Relaxed structures: amorphous SiO2/HfO2 with an oxide layer of 75% Eu and 25% P

Each slab has the added oxide between SiO2 below and HfO2 above. Learned potentials melted, quenched and relaxed it. DFT then relaxed only its middle, for up to 12 steps.

A slab (Eu6Hf24O110P2Si24), relaxed in r2SCAN:
166
Lattice="10.5 0 0 0 10.5 0 0 0 30" pbc="T T F"
O 6.88 1.986 5.434
O 9.453 3.037 5.423
O 0.9 5.006 5.527
O 8.8 5.603 5.648
O 7.811 8.13 5.669
O 8.746 0.333 5.807
O 3.539 5.602 5.825
O 6.226 5.941 5.927
Si 8.409 1.913 6.01
Si 9.922 4.499 6.043
O 1.839 7.519 6.038
O 4.389 0.881 6.086
O 4.967 3.49 6.133
Si 2.026 5.938 6.291
Si 7.684 6.596 6.27
O 2.057 10.131 6.338
Si 5.539 1.998 6.356
Si 4.941 5.082 6.443
O 10.185 8.838 6.356
Si 8.664 9.329 6.417
Si 1.22 8.806 6.78
Si 3.386 0.126 7.128
O 8.416 2.32 7.581
O 10.035 4.465 7.672
O 3.985 9.291 7.813
O 5.978 1.661 7.902
O 1.813 5.718 7.892
O 7.998 6.759 7.885
O 8.048 9.364 7.937
O 4.933 5.23 8.047
O 3.024 1.074 8.371
O 1.264 8.725 8.402
O 1.68 3.224 8.469
Si 0.859 4.606 8.586
O 5.887 7.891 8.596
Si 7.259 2.281 8.696
Si 7.469 8.053 8.737
Si 4.512 8.521 9.114
Si 2.753 2.361 9.318
O 6.719 3.681 9.323
Si 5.22 4.346 9.381
O 4.129 3.171 9.519
O 3.659 7.313 9.723
O 10.306 10.314 9.726
O 7.886 1.273 9.81
Si 0.585 8.883 9.841
O 0.592 5.055 10.086
O 10.018 7.692 10.093
O 7.62 7.883 10.342
O 4.809 9.626 10.298
Si 9.296 0.847 10.478
O 5.076 5.301 10.691
O 2.169 2.112 10.832
O 10.104 2.175 10.847
Si 4.213 6.597 11.086
O 1.586 8.671 11.123
Si 8.87 7.253 11.16
O 8.921 5.643 11.41
Si 0.006 5.186 11.58
Si 0.891 2.382 11.837
O 9.003 0.096 11.864
O 2.878 6.349 11.942
Si 5.112 9.287 11.854
O 5.087 7.66 11.954
Si 1.766 7.491 12.301
O 0.621 3.918 12.355
O 0.433 6.554 12.377
O 6.602 9.729 12.384
O 8.769 8.086 12.599
Si 8.163 9.615 12.777
O 4.229 10.094 12.913
O 0.958 1.446 13.148
O 6.173 2.414 13.541
O 1.956 8.241 13.67
O 8.584 3.253 13.897
Eu 2.316 10.329 14.129
O 8.274 10.057 14.298
Eu 5.927 0.406 14.527
P 7.154 3.158 14.489
Eu 9.745 1.524 14.984
Eu 9.594 7.686 15.042
O 6.574 4.415 15.09
O 0.404 9.957 15.308
O 3.945 0.107 15.647
O 7.367 2.059 15.663
O 0.674 6.493 15.767
O 7.48 7.23 15.826
O 1.065 2.433 16.342
O 6.483 10.138 16.565
O 3.723 5.815 16.71
Eu 5.869 5.654 16.846
Hf 2.096 6.812 17.001
O 9.457 0.852 17.077
O 9.389 8.504 17.146
O 2.269 8.853 17.14
Hf 7.305 8.474 17.341
Hf 0.269 9.894 17.294
O 5.219 8.062 17.393
Hf 4.238 9.725 17.402
Eu 7.383 1.383 17.829
P 1.287 2.368 17.829
O 1.658 0.873 18.224
O 2.456 3.159 18.439
O 6.552 3.471 18.416
O 5.245 0.595 18.59
O 0.065 2.922 18.623
O 7.129 6.777 18.575
O 1.17 6.556 18.723
O 7.708 9.889 19.004
O 3.533 9.44 19.537
O 0.031 10.019 19.468
O 4.24 4.153 20.084
Hf 5.969 3.378 20.262
O 9.249 5.253 20.345
Hf 1.897 10.315 20.267
O 8.79 1.681 20.37
Hf 0.324 6.682 20.411
Hf 7.553 6.78 20.431
Hf 5.143 10.356 20.411
Hf 2.699 3.124 20.462
Hf 9.934 3.278 20.496
O 9.186 7.954 20.486
Hf 8.877 10.09 20.511
O 3.506 1.235 20.695
O 1.254 4.675 20.935
O 6.278 1.463 20.97
O 1.059 1.736 20.956
O 6.687 5.038 21.015
O 1.355 8.457 21.016
O 6.496 8.571 20.977
O 5.088 3.229 22.599
O 10.337 3.224 22.591
O 5.088 6.729 22.598
O 10.335 6.727 22.591
O 5.089 10.231 22.599
O 10.338 10.229 22.595
O 2.368 3.23 22.786
O 7.616 3.231 22.793
O 2.367 6.728 22.791
O 7.617 6.732 22.798
O 2.368 10.227 22.79
O 7.618 10.233 22.793
Hf 1.253 1.478 23.072
Hf 6.502 1.481 23.082
Hf 1.255 4.977 23.073
Hf 6.505 4.981 23.083
Hf 1.255 8.478 23.075
Hf 6.506 8.482 23.081
Hf 3.838 3.228 24.182
Hf 9.093 3.228 24.18
Hf 3.841 6.727 24.183
Hf 9.095 6.729 24.183
Hf 3.84 10.228 24.182
Hf 9.092 10.231 24.182
O 10.391 4.976 24.548
O 2.696 1.481 24.598
O 5.138 1.478 24.559
O 7.947 1.482 24.607
O 10.39 1.479 24.551
O 2.696 4.978 24.604
O 5.139 4.98 24.558
O 7.949 4.979 24.609
O 2.696 8.479 24.605
O 5.139 8.478 24.555
O 7.949 8.485 24.608
O 10.391 8.474 24.551

A slab (Eu6Hf24O110P2Si24), relaxed in r2SCAN:
166
Lattice="10.5 0 0 0 10.5 0 0 0 30" pbc="T T F"
O 8.882 0.385 5.212
O 0.942 1.291 5.305
O 3.593 0.827 5.439
O 0.524 9.231 5.434
O 6.196 0.616 5.524
O 0.556 6.672 5.666
Si 10.387 0.167 5.792
O 2.601 3.229 5.947
Si 2.325 1.642 6.048
O 7.774 2.646 6.005
Si 7.65 1.052 6.057
O 9.667 4.363 6.163
O 2.803 8.039 6.171
Si 1.197 8.036 6.287
Si 4.857 0.524 6.422
O 7.023 5.058 6.428
O 5.389 7.23 6.354
Si 0.125 5.529 6.732
Si 8.195 3.984 6.784
O 4.294 5.002 6.759
Si 5.708 5.776 7.015
Si 4.173 8.086 7.031
O 4.696 9.592 7.124
Si 2.924 4.26 7.162
O 10.269 0.291 7.402
O 1.544 5.079 7.392
O 7.701 0.554 7.609
O 2.305 1.253 7.651
O 4.858 1.587 7.68
O 9.619 6.216 7.826
O 0.794 8.129 7.884
O 8.791 8.791 8.306
Si 8.999 10.402 8.312
O 8.339 3.732 8.38
O 3.883 7.493 8.525
Si 3.509 1.893 8.558
O 3.242 3.494 8.567
O 5.988 5.991 8.603
Si 9.894 7.629 8.563
O 9.24 0.346 9.854
O 3.691 1.245 9.996
Si 8.573 3.656 9.965
Si 3.348 8.062 9.989
Si 6.503 5.713 10.118
O 2.369 9.429 10.077
O 9.712 7.455 10.186
O 10.083 3.342 10.408
O 8.021 5.113 10.361
O 7.589 2.61 10.725
O 2.442 6.91 10.736
Si 2.59 0.378 10.805
O 1.216 1.234 10.848
O 6.875 7.158 10.753
O 5.406 4.888 10.897
O 4.56 8.433 10.954
O 2.08 3.712 11.09
Si 0.825 2.796 11.341
Si 8.319 7.585 11.277
O 8.003 9.175 11.429
Si 9.131 10.313 11.389
Eu 3.502 5.1 11.807
Eu 0.651 7.434 12.062
O 10.459 9.664 12.083
O 3.224 0.313 12.327
Si 7.609 2.26 12.302
O 8.677 1.003 12.425
O 9.055 6.972 12.549
O 6.151 1.877 12.832
O 0.466 2.608 12.894
Eu 4.319 8.603 13.044
O 8.243 3.507 13.182
Hf 4.271 1.721 13.54
O 4.049 3.64 13.546
O 1.344 5.552 13.531
O 4.423 6.488 13.542
O 2.03 8.457 13.57
Eu 0.666 0.636 13.725
O 5.391 10.155 14.282
Si 8.37 4.244 14.604
O 2.589 1.374 14.711
Eu 5.039 5.046 14.901
P 0.816 5.494 14.934
O 9.901 4.826 15.014
O 7.215 5.271 14.955
Si 1.668 8.351 15.142
O 0.651 7.003 15.402
O 9.73 1.16 15.475
O 5.041 1.851 15.512
Si 5.758 0.418 15.63
O 8.044 3.002 15.713
O 1.095 9.728 15.674
O 3.069 8.011 15.923
O 1.744 4.799 15.982
O 7.355 0.578 16.091
P 8.546 1.638 16.207
Eu 2.825 1.023 16.749
O 5.072 10.136 16.919
O 4.308 5.793 17.148
O 8.747 1.817 17.715
O 4.067 2.936 17.671
Hf 2.7 4.484 17.848
Hf 3.13 7.909 17.848
O 1.583 2.739 18.041
O 7.333 7.589 18.102
O 1.841 6.395 18.244
O 2.266 9.671 18.167
O 6.864 4.367 18.311
Hf 6.392 9.544 18.388
Hf 5.813 6.171 18.469
O 4.921 8.027 18.666
O 8.459 9.823 18.859
O 6.32 1.01 18.973
Hf 5.474 2.957 19.031
O 4.541 4.76 19.54
Hf 8.531 1.212 19.622
O 9.621 6.05 19.641
Hf 8.318 4.538 19.802
Hf 8.49 7.953 19.788
Hf 1.157 2.538 19.947
O 9.702 3.12 19.857
O 0.025 0.746 19.988
O 1.965 4.498 19.951
Hf 1.456 9.808 19.974
O 2.632 1.051 20.103
Hf 1.085 6.503 20.085
O 2.597 7.976 20.134
O 0.026 8.323 20.062
O 6.98 6.214 20.225
O 7.171 2.858 20.321
O 6.701 9.086 20.341
O 4.646 2.711 21.123
O 4.524 6.3 21.542
O 4.527 9.794 21.462
O 8.047 0.891 21.747
Hf 3.577 4.548 21.746
O 8.073 4.579 21.838
O 8.164 7.888 21.833
Hf 3.608 1.014 21.938
O 2.136 2.78 21.922
O 2.043 6.2 21.907
Hf 3.655 8.049 21.982
O 2.102 9.78 21.955
Hf 6.526 2.751 22.211
Hf 6.525 6.255 22.211
Hf 6.526 9.752 22.214
O 5.636 1.002 22.836
O 5.637 4.502 22.829
O 5.635 8.002 22.838
O 10.111 2.742 22.867
O 10.11 6.248 22.87
O 10.11 9.746 22.879
Hf 9.047 1 23.584
Hf 9.049 4.5 23.571
Hf 9.048 8 23.579
O 2.688 0.998 23.757
Hf 1.361 2.747 23.804
O 2.69 4.502 23.755
Hf 1.362 6.249 23.806
O 2.692 8 23.767
Hf 1.363 9.746 23.809
O 7.833 2.75 23.93
O 7.831 6.244 23.926
O 7.831 9.746 23.936
O 0.323 4.495 24.643
O 0.322 1 24.653
O 0.321 7.995 24.651

A slab (Eu6Hf24O110P2Si24), relaxed in r2SCAN:
166
Lattice="10.5 0 0 0 10.5 0 0 0 30" pbc="T T F"
O 8.595 2.858 5.417
O 0.786 3.398 5.593
O 10.207 0.818 5.682
O 5.875 2.416 5.739
O 2.65 5.409 5.756
O 3.262 2.797 5.892
Si 10.053 2.413 6.02
O 3.583 8.041 5.965
O 1.741 9.798 5.958
O 4.184 0.282 6.178
Si 7.246 3.088 6.319
Si 2.167 3.931 6.297
Si 4.482 1.883 6.423
O 9.866 8.601 6.376
O 5.073 6.066 6.53
Si 0.245 10.005 6.492
O 7.181 4.684 6.601
Si 3.532 6.531 6.57
O 7.477 7.368 6.567
Si 3.209 9.513 6.553
Si 6.567 6.095 7.104
Si 8.673 8.107 7.4
O 10.048 2.59 7.63
O 7.49 2.323 7.728
O 2.063 4.099 7.931
O 4.572 2.184 8.012
O 2.935 6.519 8.09
O 0.291 10.341 8.082
O 3.147 9.309 8.155
O 8.343 9.506 8.194
Si 8.811 2.454 8.65
O 6.499 6.269 8.725
O 8.938 7.068 8.669
Si 2.335 5.307 9.002
Si 9.527 10.202 9.092
O 8.469 3.937 9.347
Si 4.817 1.513 9.529
O 9.039 1.179 9.594
Si 7.211 4.98 9.61
Si 3.331 9.623 9.677
O 3.475 0.708 9.781
O 5.928 4.067 9.802
O 1.059 5.836 9.824
O 6.051 0.457 9.872
O 3.396 4.743 10.078
Si 8.339 7.266 10.288
O 4.617 8.811 10.259
O 1.928 9.452 10.319
O 9.927 9.363 10.413
O 7.308 8.541 10.558
Si 4.659 4.09 10.793
O 7.542 5.933 10.837
Si 6.005 9.529 10.787
O 4.648 2.451 10.92
O 9.616 6.951 11.214
Si 0.608 6.36 11.305
Si 0.773 9.16 11.35
O 1.315 7.71 11.826
O 4.898 4.735 12.224
O 1.028 5.252 12.385
O 5.717 9.879 12.35
O 0.706 10.178 12.572
Eu 5.158 1.472 13.33
O 2.921 0.94 13.52
Si 4.481 4.776 13.822
Si 1.745 10.349 13.826
Si 1.506 5.583 13.933
O 3.193 5.803 13.966
O 7.158 1.865 14.161
O 4.082 3.272 14.217
Eu 4.78 8.604 14.217
O 2.451 8.97 14.241
O 5.753 5.254 14.614
O 0.761 6.782 14.629
O 1.148 4.228 14.736
O 0.826 0.589 14.975
O 6.347 7.627 15.174
O 5.212 0.093 15.259
Eu 2.23 2.405 15.277
O 8.261 5.675 15.493
P 7.728 1.855 15.573
Si 6.74 6.124 15.64
O 9.092 2.593 15.676
O 8.211 0.437 16.029
Eu 9.983 4.685 16.286
Eu 1.684 7.947 16.317
O 3.834 9.005 16.45
O 3.374 1.072 16.603
O 6.745 2.466 16.557
P 4.358 10.439 16.574
Hf 10.123 0.796 16.676
O 0.77 2.436 17.083
O 6.244 5.803 17.152
O 0.937 6.071 17.224
O 0.494 9.574 17.191
O 5.124 0.09 17.903
Eu 6.009 2.391 18.662
O 9.92 0.869 18.78
O 9.954 4.316 18.794
O 2.07 7.881 18.811
O 7.312 7.834 18.888
O 7.266 0.548 18.984
O 1.986 0.782 19.025
O 2.048 4.232 18.97
O 4.914 4.372 19.004
Hf 5.95 6.168 19.048
O 4.786 7.815 18.979
O 10.092 7.768 19.108
Hf 0.908 2.565 19.2
Hf 0.893 6.061 19.19
Hf 6.196 9.399 19.344
Hf 0.825 9.506 19.27
O 7.633 2.728 20.152
O 7.582 5.789 20.233
Hf 8.637 0.785 20.404
Hf 3.49 4.281 20.419
Hf 8.658 7.693 20.426
Hf 3.412 7.795 20.443
Hf 8.842 4.253 20.479
Hf 3.27 0.81 20.588
O 2.358 6.064 20.617
O 4.752 2.282 20.685
O 2.26 2.562 20.79
O 7.58 9.445 20.832
O 2.26 9.478 20.778
O 4.801 9.675 20.828
O 10.096 2.51 20.873
O 10.08 5.98 20.928
O 4.837 6.083 20.922
O 10.059 9.669 20.866
O 8.918 0.784 22.55
O 3.667 0.778 22.556
O 3.664 4.281 22.553
O 8.912 4.283 22.551
O 3.666 7.781 22.556
O 8.915 7.775 22.553
O 6.195 0.778 22.742
O 6.191 4.278 22.744
O 6.193 7.779 22.744
O 0.943 0.776 22.752
O 0.941 4.278 22.756
O 0.943 7.772 22.754
Hf 5.077 2.527 23.034
Hf 10.329 2.527 23.037
Hf 5.077 6.028 23.033
Hf 10.327 6.025 23.043
Hf 5.076 9.528 23.038
Hf 10.33 9.525 23.037
Hf 2.414 0.775 24.141
Hf 7.664 0.778 24.133
Hf 2.415 4.276 24.142
Hf 7.661 4.277 24.134
Hf 2.414 7.774 24.143
Hf 7.662 7.777 24.135
O 3.707 2.527 24.507
O 8.955 2.53 24.506
O 3.71 6.028 24.51
O 8.956 6.027 24.515
O 3.708 9.53 24.513
O 8.956 9.53 24.503
O 1.266 2.526 24.568
O 6.514 2.528 24.56
O 1.268 6.025 24.574
O 6.515 6.028 24.559
O 1.266 9.524 24.566
O 6.516 9.528 24.561

A slab (Eu6Hf24O110P2Si24), relaxed in r2SCAN:
166
Lattice="10.5 0 0 0 10.5 0 0 0 29" pbc="T T F"
O 8.186 3.61 5.041
O 2.804 2.815 5.06
O 5.684 2.677 5.207
O 4.209 0.537 5.271
O 9.304 6.249 5.298
O 7.726 0.898 5.425
O 0.268 4.088 5.381
O 0.856 7.983 5.482
Si 4.201 2.12 5.633
Si 7.235 2.443 5.716
Si 9.264 4.665 5.714
O 8.827 8.846 5.724
O 6.186 9.282 5.704
O 3.549 8.567 5.791
Si 1.425 3.113 5.952
Si 9.853 7.605 6.034
Si 4.667 9.713 6.092
Si 7.643 9.903 6.117
O 0.707 1.694 6.345
Si 2.077 8.446 6.466
O 1.689 9.894 7.071
O 4.124 2.274 7.239
O 7.365 2.613 7.338
O 1.978 3.761 7.337
O 8.797 4.752 7.269
Si 0.971 0.713 7.628
O 2.145 7.383 7.699
O 10.065 7.369 7.66
O 4.688 10.034 7.68
O 7.71 10.076 7.727
Si 2.926 2.761 8.206
Si 7.881 3.848 8.256
O 10.11 0.345 8.391
O 1.993 1.491 8.636
Si 0.854 7.152 8.663
Si 8.735 10.172 8.954
O 6.667 4.581 9.071
Si 4.702 9.766 9.299
O 8.873 3.329 9.401
O 3.534 3.589 9.426
O 5.945 8.78 9.516
O 0.99 5.814 9.553
O 8.642 8.628 9.567
O 0.863 8.419 9.702
O 3.395 9.002 9.905
O 8.148 0.53 10.137
O 4.905 0.565 10.288
Si 7.242 8.303 10.304
O 7.03 6.72 10.496
Si 6.585 5.197 10.563
Si 2.061 8.686 10.771
Si 3.759 3.941 10.978
O 5.086 4.902 11.103
Si 1.332 5.812 11.147
Eu 8.609 2.243 11.207
O 2.39 4.649 11.529
O 2.053 7.212 11.581
Si 5.044 1.318 11.721
O 7.781 4.665 11.67
O 3.965 2.548 11.755
O 7.26 8.935 11.796
O 10.355 5.661 11.866
O 1.752 9.738 11.925
O 6.506 1.989 12.046
Si 8.883 5.542 12.524
O 10.221 1.669 12.69
O 8.274 6.905 13.078
O 4.803 0.539 13.155
Si 7.843 8.486 13.215
O 9.174 9.231 13.77
Eu 0.888 9.289 13.83
O 9.179 4.583 13.866
O 5.317 4.124 13.954
Si 9.976 1.73 14.235
Eu 6.197 2.178 14.324
O 6.742 8.944 14.303
O 0.921 5.524 14.606
O 8.421 1.69 14.697
O 2.729 8.307 14.789
Eu 4.618 9.577 14.829
O 0.333 3.065 14.88
P 10.299 4.539 14.951
O 0.227 0.561 15.147
Si 5.112 4.975 15.269
O 6.358 6.118 15.305
O 3.709 5.72 15.518
Hf 2.034 6.726 15.824
Eu 8.251 10.024 15.834
O 6.217 0.582 16.078
O 3.662 0.754 16.093
O 8.093 7.713 16.214
O 0.524 8.143 16.193
O 9.758 4.787 16.307
P 6.747 7.1 16.415
O 5.487 3.994 16.513
O 5.573 8.129 16.55
Eu 1.692 1.461 16.704
Hf 5.035 0.857 17.714
O 1.456 6.185 17.728
O 1.392 3.262 17.818
O 6.67 6.433 17.817
Hf 10.348 7.916 18.049
O 9.12 9.535 17.969
O 3.791 2.558 18.125
O 3.845 9.597 18.15
O 9.147 2.893 18.163
O 9.326 6.248 18.331
Hf 10.356 4.441 18.355
O 4.151 6.177 18.396
Hf 5.107 4.153 18.47
O 6.234 2.294 18.62
O 6.297 9.956 18.609
Hf 5.153 8.036 18.657
O 1.536 0.822 18.88
O 1.37 8.169 19.346
Hf 2.42 2.731 19.602
Hf 7.898 2.778 19.63
Hf 2.501 6.214 19.577
O 6.642 4.573 19.662
Hf 7.847 6.225 19.698
Hf 7.957 9.622 19.665
Hf 2.583 9.828 19.698
O 1.283 4.589 19.881
O 6.63 7.86 19.955
O 3.775 4.333 20.082
O 9.141 7.99 20.14
O 8.67 0.945 20.162
O 3.725 0.986 20.205
O 9.098 4.491 20.167
O 3.777 7.989 20.18
O 2.597 2.712 21.785
O 7.848 2.72 21.788
O 2.602 6.218 21.784
O 7.85 6.217 21.79
O 2.6 9.724 21.789
O 7.851 9.717 21.789
O 5.125 2.715 21.982
O 10.375 2.718 21.985
O 5.128 6.218 21.986
O 10.378 6.216 21.979
O 5.13 9.718 21.98
O 10.377 9.717 21.987
Hf 4.011 0.966 22.273
Hf 9.263 0.967 22.273
Hf 4.015 4.466 22.268
Hf 9.261 4.467 22.273
Hf 4.016 7.968 22.27
Hf 9.264 7.966 22.273
Hf 1.349 2.716 23.372
Hf 6.596 2.716 23.373
Hf 1.35 6.215 23.368
Hf 6.6 6.216 23.376
Hf 1.349 9.717 23.374
Hf 6.599 9.717 23.372
O 2.642 0.968 23.748
O 7.891 0.969 23.744
O 2.644 4.466 23.738
O 7.893 4.468 23.748
O 2.644 7.969 23.74
O 7.894 7.967 23.746
O 0.201 0.967 23.8
O 5.45 0.966 23.799
O 0.203 4.469 23.798
O 5.451 4.467 23.797
O 0.203 7.964 23.799
O 5.452 7.97 23.801

A slab (Eu6Hf24O110P2Si24), relaxed in r2SCAN:
166
Lattice="10.5 0 0 0 10.5 0 0 0 29" pbc="T T F"
O 7.322 1.73 5.119
O 6.641 9.567 5.199
O 9.236 10.458 5.228
O 0.609 8.67 5.344
O 7.77 4.581 5.437
O 7.495 7.1 5.385
O 1.306 0.767 5.588
Si 7.697 0.242 5.671
O 10.034 6.24 5.651
O 2.22 6.694 5.845
O 4.83 7.526 5.787
Si 6.352 8.117 5.931
Si 0.179 10.134 5.882
Si 7.357 3.101 6.026
Si 8.454 5.959 6.027
O 3.028 2.708 6.058
O 4.219 4.967 6.147
Si 0.727 7.261 6.145
Si 3.73 6.478 6.411
O 5.844 3.1 6.643
Si 1.938 1.7 6.76
Si 4.263 3.494 6.814
O 8.655 2.882 6.954
O 7.672 0.173 7.306
O 6.643 8.289 7.514
O 0.143 10.117 7.513
O 0.671 2.4 7.561
O 8.443 6.073 7.66
O 0.541 7.594 7.745
O 2.887 0.908 7.846
O 3.634 6.554 8.009
Si 9.725 2.888 8.142
Si 7.491 9.409 8.315
O 3.903 3.24 8.406
Si 0.024 8.908 8.593
O 10.012 4.357 8.776
O 8.907 8.889 8.871
Si 3.436 1.845 9.105
Si 8.988 5.578 9.109
O 9.22 1.886 9.324
O 6.458 9.737 9.482
Si 3.456 6.561 9.61
O 4.627 1.135 9.898
O 7.751 4.885 9.94
O 2.369 5.354 9.86
O 0.792 9.123 9.932
O 2.299 2.521 10.123
O 9.687 6.575 10.133
O 3.044 7.991 10.279
O 4.784 6.042 10.445
Si 5.856 0.259 10.552
Si 2.328 4.021 10.75
Si 8.703 1.617 10.833
O 7.147 1.202 10.898
Si 1.805 8.709 11.116
Si 7.663 4.288 11.444
O 9.692 0.531 11.536
O 6.097 3.82 11.513
O 8.714 3.053 11.636
Si 4.975 5.011 11.669
O 3.624 4.041 11.777
O 1.061 4.329 11.761
O 5.322 9.969 11.819
O 1.831 10.21 11.846
Eu 10.103 6.331 12.231
O 1.282 7.667 12.198
Si 0.516 0.458 12.487
O 7.962 5.349 12.636
O 0.779 2.03 12.808
Si 0.843 3.566 13.2
O 5.213 5.507 13.17
O 8.132 8.943 13.429
Eu 5.846 9.624 13.822
O 0.246 10.306 13.943
O 10.404 4.588 13.999
Eu 4.515 3.261 14.067
O 2.204 3.566 14.164
O 4.642 1.022 14.285
O 7.338 0.683 14.506
O 9.539 7.166 14.451
P 8.521 8.303 14.723
Eu 6.93 5.464 14.782
O 6.768 3.106 14.943
O 7.232 7.721 15.359
P 7.15 1.733 15.563
O 4.723 5.006 15.649
O 0.622 2.093 15.743
Si 1.889 3.04 15.724
O 4.334 9.126 15.668
Hf 0.244 0.178 15.847
O 9.185 9.167 15.881
Eu 0.122 5.879 15.986
O 3.304 2.406 16.069
Hf 4.155 0.596 16.167
O 8.473 1.804 16.378
O 2.044 10.185 16.419
O 8.483 5.243 16.518
O 6.039 1.335 16.575
O 1.738 4.366 16.609
O 2.093 6.971 16.595
Hf 3.545 5.303 17.15
Hf 3.129 8.536 17.237
O 10.174 0.184 17.956
O 4.322 7.009 17.978
O 4.296 10.235 18.05
O 4.4 3.852 18.122
O 9.898 6.844 18.096
O 10.063 3.514 18.232
Eu 8.631 8.871 18.228
Hf 8.78 1.807 18.425
Hf 8.617 5.043 18.472
O 7.491 3.279 18.825
O 7.511 0.397 18.92
O 6.672 8.536 18.988
O 1.79 8.735 18.973
O 1.829 5.338 19.231
O 6.926 5.719 19.172
O 1.836 1.786 19.409
Hf 5.627 10.368 19.526
Hf 0.875 0.073 19.642
Hf 5.623 3.641 19.577
Hf 0.737 7.007 19.613
Hf 5.499 7.053 19.642
Hf 0.93 3.561 19.671
O 9.898 1.675 20.144
O 4.989 1.774 20.08
O 9.962 8.797 20.096
O 4.604 5.288 20.235
O 9.901 5.287 20.156
O 4.521 8.777 20.226
O 5.858 7.021 21.75
O 0.61 0.021 21.762
O 5.859 0.022 21.752
O 0.608 3.52 21.759
O 5.857 3.525 21.752
O 0.61 7.025 21.758
O 3.331 0.025 21.945
O 3.328 3.522 21.944
O 8.581 7.026 21.946
O 8.584 0.022 21.952
O 8.582 3.524 21.951
O 3.332 7.023 21.951
Hf 4.447 1.774 22.231
Hf 9.699 1.773 22.244
Hf 4.445 5.272 22.233
Hf 9.695 5.276 22.237
Hf 4.448 8.774 22.231
Hf 9.7 8.773 22.242
Hf 1.866 0.022 23.343
Hf 7.111 0.021 23.338
Hf 1.861 3.521 23.341
Hf 7.108 3.522 23.338
Hf 1.861 7.022 23.342
Hf 7.108 7.022 23.337
O 0.567 1.774 23.719
O 5.815 1.775 23.705
O 0.564 5.277 23.71
O 5.811 5.273 23.709
O 0.569 8.772 23.717
O 5.816 8.774 23.706
O 3.011 1.773 23.761
O 8.256 1.772 23.764
O 3.006 5.269 23.762
O 8.254 5.275 23.761
O 3.012 8.776 23.761
O 8.257 8.771 23.765
